Relaxed surfaces of GeSc4Se3 (R-3m)

Miller indices refer to the conventional cell with roughly a = 3.9 Å, c = 37.8 Å. A slab's termination, or an adsorbate's site, needn't be the most stable one. Unless it was free, the lattice is the bulk crystal's, which may come from another functional.

A (01-18) slab (4 Ge, 16 Sc and 12 Se atoms), relaxed in r2SCAN+rVV10:
32
Lattice="3.86 0 0 0 15.4973 0 0 0 23.219" pbc="T T F"
Se 1.93 1.994 7.279
Ge 1.93 9.758 7.319
Se 1.93 5.775 7.407
Se 1.93 13.671 7.393
Sc 0 7.871 7.639
Sc 0 11.561 7.621
Sc 0 0.12 7.769
Sc 0 3.866 7.758
Sc 1.93 1.955 10.073
Sc 1.93 9.662 10.104
Sc 1.93 13.688 10.152
Se 0 3.904 10.349
Sc 1.93 5.946 10.262
Ge 0 7.806 10.26
Se 0 11.721 10.292
Se 0 0.071 10.363
Se 1.93 1.968 12.927
Se 1.93 9.784 12.87
Se 1.93 13.618 12.856
Ge 1.93 5.883 12.959
Sc 0 7.743 12.957
Sc 0 0.001 13.067
Sc 0 4.027 13.115
Sc 0 11.733 13.146
Sc 1.93 13.568 15.45
Sc 1.93 9.822 15.462
Sc 1.93 2.128 15.598
Sc 1.93 5.817 15.58
Se 0 0.018 15.826
Se 0 7.913 15.812
Ge 0 3.931 15.9
Se 0 11.695 15.94

A (0 1 -1 11) slab (5 Ge, 20 Sc and 15 Se atoms), relaxed in r2SCAN+rVV10 with the first 15 atoms held:
40
Lattice="3.86 0 0 1.93 17.6335 0 0 0 26.521" pbc="T T F"
Sc 3.86 4.823 11.022
Se 1.93 6.699 11.285
Sc 3.86 8.575 11.549
Se 1.93 10.501 11.861
Sc 3.86 12.512 12.256
Ge 1.93 14.354 12.487
Sc 3.86 16.195 12.718
Se 3.86 0.574 13.113
Sc 1.93 2.5 13.425
Se 3.86 4.375 13.689
Sc 1.93 6.251 13.952
Se 3.86 8.177 14.265
Sc 1.93 10.189 14.66
Ge 3.86 12.03 14.89
Sc 1.93 13.872 15.121
Ge 3.86 1.664 7.504
Sc 3.86 17.594 7.562
Sc 1.93 3.408 8.172
Se 3.86 5.347 8.193
Se 3.86 9.08 8.686
Sc 1.93 7.159 8.79
Sc 1.93 10.871 9.334
Se 3.86 12.792 9.328
Sc 1.93 14.733 9.92
Ge 3.86 16.63 9.983
Sc 3.86 0.883 10.296
Se 1.93 2.889 10.759
Se 3.86 15.874 15.41
Sc 3.86 0.126 15.871
Se 1.93 2.06 16.032
Sc 3.86 3.947 16.526
Se 1.93 5.881 16.702
Sc 3.86 7.924 16.915
Ge 1.93 9.663 17.438
Sc 3.86 11.548 17.455
Sc 3.86 15.456 17.95
Se 1.93 13.551 18
Sc 1.93 1.616 18.577
Se 1.93 17.25 18.648
Se 3.86 3.333 19.093

A (0 1 -1 14) slab (5 Ge, 20 Sc and 15 Se atoms), relaxed in r2SCAN+rVV10:
40
Lattice="3.86 0 0 0 20.1014 0 0 0 25.3855" pbc="T T F"
Se 0 18.241 7.512
Sc 0 10.251 8.106
Ge 1.93 11.961 8.196
Sc 1.93 19.856 8.256
Se 0 1.729 8.431
Sc 0 13.598 9.095
Sc 1.93 3.388 9.375
Se 0 5.283 9.454
Se 1.93 15.495 9.465
Sc 0 17.327 10.013
Sc 1.93 7.145 10.18
Ge 0 9.021 10.407
Se 1.93 19.139 10.737
Sc 1.93 10.886 10.879
Sc 0 0.939 11.14
Se 0 12.821 11.614
Se 1.93 2.725 11.871
Sc 1.93 14.714 12.104
Sc 0 4.67 12.293
Ge 1.93 6.477 12.693
Se 0 16.527 12.693
Sc 0 8.283 13.093
Sc 1.93 18.34 13.282
Se 1.93 10.228 13.514
Se 0 0.132 13.771
Sc 0 12.014 14.246
Sc 1.93 2.067 14.507
Se 1.93 13.915 14.648
Ge 0 3.932 14.978
Sc 1.93 5.808 15.205
Sc 0 15.728 15.372
Se 0 7.67 15.931
Se 1.93 17.559 15.92
Sc 1.93 9.565 16.01
Sc 0 19.456 16.29
Se 0 11.224 16.955
Sc 1.93 13.199 17.129
Ge 1.93 0.992 17.189
Sc 0 2.702 17.28
Se 0 14.813 17.873

A (0 1 -1 11) slab (10 Ge, 40 Sc and 30 Se atoms), relaxed in r2SCAN+rVV10:
80
Lattice="7.7201 0 0 1.93 17.6335 0 0 0 26.916" pbc="T T F"
Se 7.72 13.882 7.406
Se 3.86 17.47 7.891
Sc 1.882 15.617 8.001
Sc 5.837 15.616 8.001
Se 7.72 17.537 8.02
Sc 3.848 1.88 8.499
Sc 7.732 1.88 8.499
Ge 1.93 3.774 8.527
Ge 5.789 3.765 8.518
Sc 3.863 5.497 9.085
Sc 7.716 5.496 9.085
Se 1.927 7.579 9.178
Se 5.793 7.578 9.166
Se 1.956 11.342 9.647
Se 5.763 11.343 9.64
Sc 3.863 9.422 9.796
Sc 7.717 9.458 9.789
Sc 7.719 13.174 10.054
Sc 3.86 13.227 10.173
Se 1.915 15.138 10.521
Se 5.805 15.139 10.521
Sc 3.86 17.164 10.809
Sc 7.72 17.172 10.846
Ge 3.854 1.382 11.065
Ge 7.726 1.382 11.065
Sc 1.93 3.216 11.277
Sc 5.79 3.214 11.273
Se 3.862 5.22 11.745
Se 7.718 5.218 11.743
Sc 1.928 7.175 11.935
Sc 5.792 7.193 11.919
Se 7.722 9.017 12.338
Se 3.857 9.029 12.35
Sc 1.91 10.914 12.4
Sc 5.81 10.915 12.394
Se 3.861 12.813 12.83
Se 7.719 12.825 12.808
Sc 1.932 14.829 13.231
Sc 5.788 14.829 13.231
Ge 3.86 16.678 13.437
Ge 7.72 16.677 13.479
Sc 3.862 0.892 13.685
Sc 7.718 0.893 13.685
Se 1.931 2.897 14.108
Se 5.789 2.909 14.086
Sc 3.84 4.807 14.522
Sc 7.74 4.808 14.516
Se 1.928 6.705 14.578
Se 5.793 6.693 14.566
Sc 3.858 8.529 14.997
Sc 7.722 8.546 14.981
Se 1.933 10.504 15.173
Se 5.788 10.501 15.171
Sc 3.86 12.508 15.643
Sc 7.72 12.506 15.639
Ge 1.924 14.34 15.851
Ge 5.796 14.34 15.851
Sc 3.86 16.183 16.07
Sc 7.72 16.191 16.107
Se 3.845 0.583 16.395
Se 7.736 0.583 16.395
Sc 5.79 2.495 16.743
Sc 1.931 2.548 16.862
Sc 1.934 6.264 17.127
Sc 5.787 6.3 17.12
Se 3.887 4.379 17.276
Se 7.694 4.38 17.269
Se 3.857 8.143 17.75
Se 7.723 8.142 17.738
Sc 1.934 10.225 17.831
Sc 5.787 10.225 17.831
Ge 7.72 11.947 18.389
Ge 3.861 11.956 18.398
Sc 1.918 13.842 18.417
Sc 5.802 13.842 18.417
Sc 0.048 0.105 18.915
Sc 3.813 0.106 18.915
Se 3.86 15.819 18.896
Se 7.72 15.886 19.026
Se 1.93 1.84 19.51

A (0 1 -1 14) slab (5 Ge, 20 Sc and 15 Se atoms), relaxed in r2SCAN+rVV10 with the first 17 atoms held:
40
Lattice="3.86 0 0 0 20.1014 0 0 0 26.9163" pbc="T T F"
Se 0 18.01 11.089
Sc 1.93 19.885 11.63
Sc 0 9.864 11.666
Se 0 1.614 12.115
Ge 1.93 11.665 12.115
Sc 1.93 3.445 12.601
Sc 0 13.466 12.564
Se 0 5.32 13.142
Se 1.93 15.416 13.197
Sc 0 17.291 13.738
Sc 1.93 7.27 13.774
Ge 0 9.071 14.224
Se 1.93 19.122 14.224
Sc 0 0.851 14.709
Sc 1.93 10.872 14.673
Se 1.93 2.726 15.25
Se 0 12.821 15.305
Sc 0 15.432 7.587
Ge 1.93 17.147 7.745
Sc 0 18.816 8.583
Se 1.93 0.65 8.875
Sc 0 2.383 9.685
Sc 1.93 12.6 9.686
Se 1.93 4.301 9.829
Ge 0 14.329 9.955
Sc 1.93 16.166 10.461
Sc 0 6.014 10.677
Se 1.93 7.923 10.932
Sc 0 4.695 15.717
Sc 1.93 14.619 15.861
Se 0 16.552 16.293
Ge 1.93 6.383 16.448
Sc 0 8.247 16.71
Sc 1.93 18.514 17.055
Se 0 0.129 17.296
Se 1.93 10.174 17.506
Sc 0 12.063 17.743
Se 1.93 13.801 18.588
Sc 0 15.778 18.762
Se 1.93 17.414 19.465
